Relaxed crystal structures

Ce3ZrO8 (Pm-3m), relaxed in r2SCAN:
{"group": "Pm-3m", "cell": {"a": 5.352}, "sites": [["Zr", "1a", 0, 0, 0], ["Ce", "3c", 0, 0.5, 0.5], ["O", "8g", 0.2431, 0.2431, 0.2431]]}

Ce3ThO8 (Pm-3m), relaxed in r2SCAN:
{"group": "Pm-3m", "cell": {"a": 5.481}, "sites": [["Th", "1a", 0, 0, 0], ["Ce", "3c", 0, 0.5, 0.5], ["O", "8g", 0.2523, 0.2523, 0.2523]]}

Ce3HfO8 (C2/c), relaxed in r2SCAN:
{"group": "C2/c", "cell": {"a": 10.663, "b": 10.876, "c": 5.414, "beta": 92.05}, "sites": [["Ce", "4e", 0, 0.1247, 0.25], ["Ce", "8f", 0.2412, 0.3796, 0.2349], ["Hf", "4e", 0, 0.6468, 0.25], ["O", "8f", 0.1217, 0.476, 0.917], ["O", "8f", 0.1211, 0.2672, 0.5142], ["O", "8f", 0.1227, 0.2381, 0.0037], ["O", "8f", 0.1283, 0.0104, 0.5002]]}

ThNp3O8 (Pm-3m), relaxed in r2SCAN:
{"group": "Pm-3m", "cell": {"a": 5.475}, "sites": [["Th", "1a", 0, 0, 0], ["Np", "3c", 0, 0.5, 0.5], ["O", "8g", 0.2531, 0.2531, 0.2531]]}

CeTh3O8 (I-43m), relaxed in r2SCAN:
{"group": "I-43m", "cell": {"a": 11.126}, "sites": [["Ce", "8c", 0.1234, 0.1234, 0.1234], ["Th", "24g", 0.375, 0.375, 0.1266], ["O", "2a", 0, 0, 0], ["O", "6b", 0, 0.5, 0.5], ["O", "12e", 0.2457, 0, 0], ["O", "12d", 0.25, 0.5, 0], ["O", "24g", 0.2481, 0.2481, 0.0018], ["O", "8c", 0.2493, 0.2493, 0.2493]]}

PbTh3O8 (I-43m), relaxed in r2SCAN:
{"group": "I-43m", "cell": {"a": 11.13}, "sites": [["Pb", "8c", 0.1183, 0.1183, 0.1183], ["Th", "24g", 0.3776, 0.3776, 0.13], ["O", "2a", 0, 0, 0], ["O", "6b", 0, 0.5, 0.5], ["O", "12e", 0.2385, 0, 0], ["O", "12d", 0.25, 0.5, 0], ["O", "24g", 0.2458, 0.2458, 0.0251], ["O", "8c", 0.2775, 0.2775, 0.2775]]}

Th3NpO8 (I-43m), relaxed in r2SCAN:
{"group": "I-43m", "cell": {"a": 11.122}, "sites": [["Np", "8c", 0.1233, 0.1233, 0.1233], ["Th", "24g", 0.375, 0.375, 0.1268], ["O", "2a", 0, 0, 0], ["O", "6b", 0, 0.5, 0.5], ["O", "12e", 0.2442, 0, 0], ["O", "12d", 0.25, 0.5, 0], ["O", "24g", 0.2475, 0.2475, 0.0027], ["O", "8c", 0.2496, 0.2496, 0.2496]]}

CeTh3O8 (C2/m), relaxed in r2SCAN:
{"group": "C2/m", "cell": {"a": 17.146, "b": 11.803, "c": 13.628, "beta": 131.48}, "sites": [["Ce", "4i", 0.124, 0, 0.939], ["Ce", "8j", 0.123, 0.1648, 0.1847], ["Th", "8j", 0.125, 0.332, 0.9378], ["Th", "4i", 0.1249, 0.5, 0.1873], ["Th", "4i", 0.1237, 0, 0.4343], ["Th", "8j", 0.1257, 0.3329, 0.4381], ["Th", "8j", 0.1261, 0.1668, 0.6892], ["Th", "4i", 0.1275, 0.5, 0.6895], ["O", "8j", 0.0615, 0.1639, 0.9693], ["O", "4i", 0.0627, 0.5, 0.9682], ["O", "4i", 0.0615, 0, 0.2151], ["O", "8j", 0.0628, 0.3306, 0.2175], ["O", "8j", 0.0627, 0.1667, 0.469], ["O", "4i", 0.0628, 0.5, 0.4691], ["O", "4i", 0.0629, 0, 0.7223], ["O", "8j", 0.0628, 0.3334, 0.7192], ["O", "8j", 0.1866, 0.165, 0.9074], ["O", "4i", 0.1908, 0.5, 0.9082], ["O", "4i", 0.1839, 0, 0.1533], ["O", "8j", 0.1861, 0.3307, 0.1549], ["O", "8j", 0.1864, 0.1661, 0.4032], ["O", "4i", 0.1874, 0.5, 0.4057], ["O", "4i", 0.1879, 0, 0.6576], ["O", "8j", 0.191, 0.3338, 0.6597]]}

CeTh3O8 (R-3m), relaxed in r2SCAN:
{"group": "R-3m", "cell": {"a": 3.939, "c": 76.891}, "sites": [["Ce", "6c", 0, 0, 0.3135], ["Th", "6c", 0, 0, 0.0609], ["Th", "6c", 0, 0, 0.1878], ["Th", "6c", 0, 0, 0.4366], ["O", "6c", 0, 0, 0.0297], ["O", "6c", 0, 0, 0.0926], ["O", "6c", 0, 0, 0.1561], ["O", "6c", 0, 0, 0.2195], ["O", "6c", 0, 0, 0.283], ["O", "6c", 0, 0, 0.3433], ["O", "6c", 0, 0, 0.4048], ["O", "6c", 0, 0, 0.4682]]}

CeTh3O8 (Pmmm), relaxed in r2SCAN:
{"group": "Pmmm", "cell": {"a": 5.562, "b": 3.936, "c": 7.863}, "sites": [["Ce", "1a", 0, 0, 0], ["Th", "1c", 0, 0, 0.5], ["Th", "2t", 0.5, 0.5, 0.2469], ["O", "2k", 0.2452, 0.5, 0], ["O", "2l", 0.2506, 0.5, 0.5], ["O", "4w", 0.2479, 0, 0.246]]}
